Relaxed point defects in CaMgPd (Pnma)

Each is one defect in a periodic cell, named by the atoms that it adds and removes. Nearby atoms may have rearranged, and its site needn't be the most stable one. Unless it was free, the lattice is the bulk crystal's, which may come from another functional.

One interstitial H atom (Ca8HMg8Pd8), relaxed in r2SCAN with the lattice free:
25
Lattice="7.2816 4.377 -0.0137 -14.5633 0 0.0274 -7.2974 -8.754 8.4582" pbc="T T T"
Mg -6.231 1.115 0.451
Mg 1.013 1.115 0.481
Pd -1.688 1.115 1.026
Pd -8.877 1.115 1.119
Ca -3.847 -1.097 1.464
Ca -11.129 -1.05 1.478
H -7.07 1.115 2.357
Ca -7.525 -1.155 2.742
Ca -0.243 -0.992 2.728
Pd -5.428 1.115 3.116
Pd -5.301 -3.262 3.164
Mg -9.976 -3.262 3.704
Mg -2.633 -3.262 3.713
Mg -11.946 -1.092 4.736
Mg -4.665 -1.055 4.723
Pd -16.537 -5.457 5.297
Pd -9.255 -5.444 5.284
Ca -14.356 -3.262 5.698
Ca -7.064 -3.262 5.699
Ca -3.439 -3.262 6.935
Ca -10.699 -3.262 6.976
Pd -5.621 -5.462 7.378
Pd -12.903 -5.439 7.392
Mg -8.304 -5.452 7.922
Mg -15.585 -5.449 7.935
